Relaxed structures from a DFT study of N on O's site in amorphous In-Ga oxide (In:Ga = 1:2)

They can include metastable forms and reference structures, such as a clean host or a free molecule. Learned potentials proposed many of the starting structures, and made any amorphous part.

A periodic cell (Ga48In24NO107, charge -1), relaxed in HSE06:
180
Lattice="13.1128 0 0 0 13.1128 0 0 0 13.1128" pbc="T T T"
Ga 6.172 8.598 0.088
O 7.68 11.699 0.054
O 12.409 12.558 0.06
Ga 2.039 6.976 0.296
In 7.004 5.079 0.406
In 11.692 10.617 0.399
O 1.976 11.019 0.397
O 10.716 4.123 0.53
O 11.327 7.192 0.5
O 8.043 3.227 0.609
In 12.806 3.957 0.568
O 3.394 5.764 0.596
Ga 1.064 12.648 0.658
O 3.03 2.744 0.926
In 9.36 7.643 0.989
O 7.734 8.924 0.995
O 5.849 0.709 1.11
In 11.226 0.967 1.114
O 4.714 8.815 1.165
N 1.035 7.988 1.392
In 3.955 10.99 1.359
O 10.163 9.773 1.502
Ga 4.197 1.469 1.583
O 12.902 2.092 1.626
Ga 9.355 3.782 1.809
Ga 12.614 7.093 1.845
In 8.412 10.912 1.82
O 3.4 13.002 2.04
In 3.837 4.385 2.108
O 8.297 5.314 2.138
O 12.851 5.279 2.154
O 5.569 5.814 2.254
O 12.598 10.332 2.418
O 10.801 12.555 2.45
O 10.06 2.251 2.465
O 5.807 11.26 2.506
O 0.648 12.843 2.514
Ga 4.78 7.595 2.596
O 8.222 12.893 2.56
Ga 6.441 13.043 2.716
O 4.735 2.662 2.926
O 9.94 7.67 2.992
In 1.383 9.105 3.027
Ga 11.039 9.256 3.146
O 2.877 10.485 3.095
Ga 0.162 1.521 3.381
O 3.204 7.312 3.425
O 12.432 8.019 3.542
Ga 12.233 11.843 3.487
O 2.345 4.143 3.56
Ga 0.606 4.691 3.597
Ga 6.865 5.341 3.568
O 5.939 8.415 3.797
O 8.081 10.192 3.805
In 2.342 12.426 3.771
In 9.723 0.73 3.858
O 7.105 3.577 4.048
Ga 6.233 10.216 3.981
O 12.767 3.199 4.119
O 1.81 1.358 4.311
O 5.981 0.581 4.378
Ga 9.602 6.603 4.421
O 10.787 10.581 4.446
O 12.03 0.504 4.452
Ga 5.721 2.413 4.573
O 10.001 4.799 4.593
O 7.791 6.531 4.625
Ga 2.597 2.872 4.922
O 0.462 5.844 4.936
O 5.423 5.802 5.019
O 0.32 11.457 5.023
Ga 9.093 11.026 5.061
Ga 11.302 3.568 5.154
Ga 3.08 7.442 5.243
O 1.578 8.607 5.249
O 8.625 12.769 5.284
O 10.034 2.248 5.412
Ga 6.274 7.438 5.431
O 4.297 3.189 5.558
In 12.684 7.571 5.59
O 5.996 11.067 5.574
O 2.846 11.862 5.639
In 8.431 3.485 5.659
O 10.502 7.498 5.771
O 4.581 8.243 6.016
Ga 6.955 0.116 6.208
O 6.828 2.074 6.287
Ga 4.356 4.965 6.259
O 2.774 5.916 6.256
In 12.698 12.87 6.332
Ga 4.446 11.552 6.399
O 1.714 3.439 6.466
In 1.495 10.296 6.465
O 12.166 4.196 6.628
Ga 0.943 5.13 6.588
O 9.166 10.257 6.775
O 7.289 7.881 6.939
Ga 10.537 8.957 6.928
O 12.351 9.087 7.015
O 7.763 4.643 7.173
O 5.087 13.068 7.188
O 0.043 6.5 7.451
O 3.531 10.333 7.54
O 10.967 12.768 7.536
O 13.057 1.281 7.656
Ga 4.664 8.817 7.768
O 7.817 12.563 7.774
O 5.018 4.752 7.917
Ga 7.766 9.421 7.928
Ga 1.299 2.469 8.008
In 8.512 6.346 7.963
O 0.995 11.568 8.045
In 6.386 3.219 8.151
O 9.514 8.156 8.315
Ga 11.789 4.261 8.387
O 6.045 9.866 8.399
Ga 9.516 11.789 8.38
Ga 4.153 0.654 8.637
O 4.404 7.28 8.649
O 1.604 8.929 8.603
O 2.74 1.72 8.683
O 10.086 5.021 8.714
Ga 11.549 0.944 8.755
O 8.158 2.338 8.799
Ga 0.174 7.779 8.751
O 0.473 3.939 8.901
O 10.969 10.532 9.037
O 11.055 2.649 9.075
Ga 2.476 10.674 9.2
O 5.59 1.575 9.357
Ga 9.41 3.423 9.406
O 8.532 10.359 9.384
In 7.452 0.505 9.535
Ga 5.418 5.82 9.467
In 12.768 11.235 9.622
O 7.227 6.591 9.657
Ga 10.236 9.011 9.836
O 3.705 12.314 9.817
O 11.86 8.099 9.918
O 9.485 13.062 9.863
O 1.042 6.698 10.116
In 2.936 7.667 10.116
O 3.71 9.627 10.135
O 6.073 4.083 10.152
O 12.119 0.015 10.263
In 5.417 10.625 10.297
O 1.348 10.903 10.716
In 0.87 4.683 10.834
O 6.707 12.119 10.805
O 4.298 6.242 10.895
O 11.736 5.322 11.126
Ga 5.56 2.632 11.175
O 9.227 3.578 11.216
O 2.822 3.911 11.29
Ga 7.794 7.238 11.28
O 9.186 8.522 11.303
Ga 10.615 12.869 11.332
O 6.531 9.321 11.54
In 8.296 10.571 11.519
Ga 3.464 12.929 11.586
O 7.045 1.434 11.696
O 4.147 1.553 11.735
In 12.46 7.268 11.768
O 10.296 11.173 11.943
Ga 10.236 4.92 12.044
O 0.551 2.992 12.11
Ga 4.043 4.984 12.136
O 2.402 8.248 12.085
O 12.746 9.374 12.243
Ga 8.597 2.224 12.332
Ga 2.356 2.395 12.329
Ga 1.428 9.793 12.251
O 1.98 0.497 12.465
O 10.032 1.072 12.521
O 8.867 6.105 12.483
O 6.475 6.877 12.584
O 4.66 11.851 12.551
Ga 6.35 12.862 12.629
O 0.712 5.818 12.697
O 5.416 3.93 12.765
